Relaxed surfaces of Ho4GaSbS9 (Aea2)

Miller indices refer to the conventional cell with roughly a = 13.4 Å, b = 13.8 Å, c = 14.0 Å. A slab's termination, or an adsorbate's site, needn't be the most stable one. Unless it was free, the lattice is the bulk crystal's, which may come from another functional.

A (111) slab (8 Ga, 32 Ho, 72 S and 8 Sb atoms), relaxed in r2SCAN with the first 60 atoms held:
120
Lattice="9.8444 0 0 0.1815 16.6628 0 0 0 31.2475" pbc="T T F"
Ga 3.462 12.912 11.963
Ho 8.491 12.722 12.538
S 5.239 0.926 12.644
Sb 6.862 9.079 12.552
Ho 0.756 9.198 12.622
S 1.648 1.147 12.733
S 3.488 4.135 12.784
S 1.278 6.579 13.011
S 3.37 9.43 13.087
S 6.64 14.57 13.203
S 0.321 14.732 13.204
Ho 8.794 5.238 13.277
Sb 3.576 16.48 13.823
Ho 3.854 6.865 13.874
S 6.661 11.262 14.039
Ho 8.351 16.57 14.035
S 6.269 5.729 14.121
S 8.201 2.608 14.192
S 8.494 8.375 14.24
S 0.407 11.413 14.223
Ho 5.588 3.122 14.272
S 3.421 12.879 14.253
Sb 1.849 3.223 14.365
S 3.481 1.828 15.546
Ho 3.338 10.395 15.614
Sb 8.408 10.625 15.635
Ho 1.147 13.918 15.62
Ho 5.59 13.953 15.612
S 3.027 5.2 15.977
S 9.217 5.298 16.02
S 6.336 16.56 15.966
S 0.065 0.038 16.119
S 5.078 8.369 16.119
S 1.323 8.558 16.207
S 8.296 13.377 16.188
Ho 6.65 6.246 16.757
Ga 1.24 6.372 16.798
Ho 8.686 2.633 16.874
S 6.109 3.542 16.887
S 3.288 14.904 16.991
S 5.153 11.743 17.115
S 1.627 11.793 17.269
S 1.256 2.74 18.032
S 8.12 8.081 18.096
Ho 3.781 3.693 18.246
Ga 6.253 16.657 18.228
Ho 1.637 0.071 18.336
Ga 8.293 13.476 18.475
Ho 0.577 9.683 18.586
Ho 5.979 9.686 18.621
Ho 3.478 12.985 18.83
S 4.204 1.06 19.017
S 5.05 5.986 19.029
S 7.858 1.131 19.097
S 8.32 4.496 19.148
S 1.321 6.19 19.096
S 6.334 14.522 19.096
S 8.252 11.303 19.198
S 3.283 9.308 19.308
S 0.218 14.647 19.27
S 6.449 5.871 7.992
S 9.338 10.946 8.022
S 3.339 10.959 8.033
S 8.201 2.322 8.144
S 1.335 14.189 8.232
S 0.319 6.024 8.265
S 5.649 14.138 8.33
Ho 5.808 3.438 8.442
Ho 0.672 3.491 8.506
Ho 3.532 15.54 8.459
Ga 1.481 11.923 8.723
S 6.283 9.276 8.892
S 3.237 4.044 9.029
Ho 8.856 8.447 8.978
Ho 6.919 11.857 9.008
S 5.078 0.872 9.09
S 1.562 0.872 9.18
S 1.456 8.614 10.116
Ga 6.262 6.057 10.173
Ho 3.98 9.707 10.201
S 8.376 13.835 10.18
Ga 8.206 2.499 10.43
Ho 1.915 6.062 10.436
Ho 0.678 15.39 10.567
Ho 6.308 15.481 10.635
Ho 3.395 2.05 10.832
S 6.325 3.72 11.039
S 0.184 3.739 11.145
S 4.402 6.966 11.073
S 1.539 11.989 11.148
S 8.074 6.945 11.222
S 8.495 10.317 11.204
S 5.324 11.839 11.235
S 3.48 15.112 11.201
S 8.275 0.421 11.27
Ga 3.266 7.011 19.962
Sb 6.659 3.39 20.543
Ho 0.644 3.512 20.584
Ho 8.287 6.987 20.592
S 5.323 11.783 20.631
S 3.361 15.05 20.621
S 1.864 11.836 20.86
S 3.239 3.56 21.023
S 0.97 0.79 21.056
Ho 8.616 16.022 21.086
S 6.335 8.848 21.245
S 9.743 9.092 21.199
Ho 3.619 0.996 21.498
Ho 7.913 10.971 21.65
Sb 3.792 9.727 21.761
Ho 5.555 14.109 21.943
S 6.452 5.435 22.119
S 3.18 7.319 22.132
S 5.978 0.044 22.197
S 8.357 2.517 22.2
S 0.196 5.645 22.335
S 8.123 13.584 22.332
Sb 1.957 13.796 22.281
Sb 8.256 4.61 23.544
S 3.803 13.362 23.76
